Relaxed surfaces of Cu2SnMgSe4 (I-4)

Miller indices refer to the conventional cell with roughly a = 5.8 Å, c = 11.4 Å. A slab's termination, or an adsorbate's site, needn't be the most stable one. Unless it was free, the lattice is the bulk crystal's, which may come from another functional.

A (101) slab (6 Cu, 3 Mg, 12 Se and 3 Sn atoms), relaxed in r2SCAN with the first 10 atoms held:
24
Lattice="5.7537 0 0 -2.8769 6.4723 0 0 0 29.2639" pbc="T T F"
Se -1.439 5.804 11.796
Cu 2.877 3.915 12.314
Se 4.181 1.966 12.953
Cu 2.877 0.039 13.603
Se 1.439 4.645 14.132
Sn 0 2.636 14.891
Se 1.573 0.687 15.53
Mg 2.877 5.233 16.18
Se -1.439 3.246 16.95
Cu 2.877 1.357 17.468
Se -1.2 4.456 7.486
Cu 2.938 5.89 8.129
Cu 3.201 3.133 8.817
Se 4.217 0.816 8.939
Sn -0.062 5.207 9.692
Se 1.524 3.256 10.401
Mg -0.044 1.285 11.03
Se 1.316 5.876 18.089
Cu -0.089 4.018 18.825
Se 1.356 2.08 19.192
Sn -0.013 0.044 20.095
Mg 3.232 2.5 20.831
Se -1.278 4.68 20.771
Se 4.452 0.749 22.09

A (110) slab (12 Cu, 6 Mg, 24 Se and 6 Sn atoms), relaxed in r2SCAN with the first 24 atoms held:
48
Lattice="8.137 0 0 0 11.5956 0 0 0 26.5255" pbc="T T F"
Se 1.939 4.336 11.134
Se 6.008 10.134 11.134
Sn 0 0 11.229
Cu 4.069 0 11.229
Cu 0 5.798 11.229
Sn 4.069 5.798 11.229
Se 6.198 4.336 11.324
Se 2.129 10.134 11.324
Se 4.164 1.462 13.168
Se 0.095 7.26 13.168
Mg 2.034 2.899 13.263
Cu 6.103 2.899 13.263
Cu 2.034 8.697 13.263
Mg 6.103 8.697 13.263
Se 8.042 1.462 13.358
Se 3.974 7.26 13.358
Se 6.008 4.336 15.202
Se 1.939 10.134 15.202
Cu 0 0 15.297
Sn 4.069 0 15.297
Sn 0 5.798 15.297
Cu 4.069 5.798 15.297
Se 2.129 4.336 15.392
Se 6.198 10.134 15.392
Se 5.616 10.121 6.886
Se 0.193 4.644 7.83
Sn 3.463 11.146 8.025
Cu 6.989 11.493 7.975
Mg 6.413 3.133 9.039
Cu 1.848 3.274 8.983
Se 7.839 6.727 9.036
Cu 5.459 9.15 9.035
Se 0.196 1.344 9.058
Se 4.025 1.887 9.129
Se 4.039 7.227 9.104
Mg 1.741 8.067 9.727
Mg 6.396 2.27 16.799
Se 4.098 1.429 17.422
Se 4.112 7.685 17.396
Se 0.298 0.929 17.49
Cu 2.678 3.352 17.49
Se 7.941 7.142 17.468
Mg 1.724 8.93 17.486
Cu 6.289 9.072 17.543
Sn 4.674 5.349 18.5
Cu 1.148 5.695 18.55
Se 7.944 10.442 18.696
Se 2.522 4.324 19.64

A (101) slab (12 Cu, 6 Mg, 24 Se and 6 Sn atoms), relaxed in r2SCAN with the first 22 atoms held:
48
Lattice="7.0829 0 0 -2.4089 10.5155 0 0 0 29.7823" pbc="T T F"
Se 1.142 4.215 11.796
Se 3.479 9.473 11.796
Cu 4.746 1.039 12.314
Cu 0 6.297 12.314
Se 2.435 0.639 12.953
Se 4.772 5.896 12.953
Cu 1.204 2.613 13.603
Cu 3.541 7.871 13.603
Se 5.997 2.057 14.132
Se 1.251 7.314 14.132
Sn 4.746 4.187 14.891
Sn 0 9.445 14.891
Se 2.326 3.541 15.53
Se 4.663 8.799 15.53
Mg 5.95 0.503 16.18
Mg 1.204 5.761 16.18
Se -1.195 5.254 16.95
Se 1.142 10.511 16.95
Cu 2.409 2.078 17.468
Cu 4.746 7.335 17.468
Se 0.098 1.677 18.107
Se 2.435 6.935 18.107
Se 2.154 9.812 7.595
Se -0.069 4.783 7.688
Cu 6.518 0.225 8.222
Cu 3.899 1.083 8.893
Se 3.548 6.254 8.874
Se 1.368 1.151 8.977
Cu -1.218 6.341 8.97
Sn 0.013 3.298 9.633
Sn 2.351 8.343 9.703
Se -0.092 7.81 10.436
Se 4.712 2.573 10.464
Mg 3.498 4.798 10.949
Mg -1.237 10.038 10.974
Cu 1.248 8.909 18.73
Cu 6.041 3.717 18.812
Se -1.079 8.421 19.242
Se 3.68 3.138 19.264
Sn 2.268 5.183 20.01
Sn 0.103 0.036 20.081
Mg 5.573 6.442 20.705
Se 2.305 9.971 20.657
Se -0.008 4.453 20.859
Mg 3.167 1.439 21.031
Cu 2.834 8.038 21.653
Se 1.109 0.832 22.228
Se 3.535 5.983 22.162

A (112) slab (8 Cu, 4 Mg, 16 Se and 4 Sn atoms), relaxed in r2SCAN with the first 16 atoms held:
32
Lattice="7.0829 0 0 0 8.137 0 0 0 25.2284" pbc="T T F"
Sn 4.746 0 10.49
Mg 1.204 2.034 10.49
Cu 4.746 4.069 10.49
Cu 1.204 6.103 10.49
Se 2.435 4.164 11.238
Se 5.997 6.008 11.252
Se 5.888 2.129 11.408
Se 2.326 8.042 11.394
Cu 2.409 0 13.821
Cu 5.95 2.034 13.821
Sn 2.409 4.069 13.821
Mg 5.95 6.103 13.821
Se 0.098 0.095 14.568
Se 3.66 1.939 14.583
Se 7.072 3.974 14.724
Se 3.551 6.198 14.738
Sn 7.065 3.905 6.595
Cu 3.469 1.94 7.815
Cu 7.08 8.015 7.834
Se 1.167 1.881 7.922
Se 4.722 8.073 7.876
Se 1.013 5.935 8.04
Mg 3.467 5.875 7.956
Se 4.809 3.815 8.056
Mg 3.637 2.075 17.212
Cu 0.079 4.136 17.197
Cu 3.648 6.079 17.186
Sn 0.116 8.133 17.193
Se 4.902 4.21 17.796
Se 1.364 6.023 17.963
Se 4.783 8.043 18.031
Se 1.193 2.14 18.078

A (123) slab (10 Cu, 5 Mg, 20 Se and 5 Sn atoms), relaxed in r2SCAN with the first 15 atoms held:
40
Lattice="7.0829 0 0 -2.337 12.6517 0 0 0 24.7187" pbc="T T F"
Sn 0.072 10.48 10.597
Se 2.382 6.267 10.972
Mg 3.613 8.517 11.133
Se 5.904 4.484 11.444
Cu 0.072 6.555 11.668
Se 2.492 2.484 11.843
Cu 3.613 4.592 12.204
Se 6.013 0.334 12.415
Sn 0.072 2.63 12.739
Se 0.045 11.068 13.114
Mg 3.613 0.667 13.275
Se 3.567 9.285 13.586
Cu 4.818 11.357 13.81
Se 0.155 7.285 13.985
Cu 1.276 9.394 14.346
Se 1.247 7.157 6.92
Se 4.884 5.468 7.547
Se 1.351 3.259 8.126
Cu -0.673 7.094 8.268
Cu 1.91 8.821 8.267
Sn 2.493 5.509 8.453
Se 4.726 1.453 8.944
Mg 6.013 3.628 8.942
Se -1.092 12.231 9.173
Cu 2.472 1.637 9.535
Se 2.528 10.4 9.76
Cu 6.176 0.03 10.013
Se -1.078 8.168 10.31
Se 3.69 5.135 14.576
Sn 4.811 7.451 14.943
Mg 1.258 5.369 15.095
Se 0.075 3.161 15.322
Cu 4.814 3.252 15.372
Se 3.613 1.314 15.756
Cu 1.311 1.206 15.885
Se 4.759 11.974 16.161
Se 1.487 9.858 16.723
Mg -0.969 9.987 16.913
Se 4.96 7.809 17.385
Sn 2.413 12.184 17.496
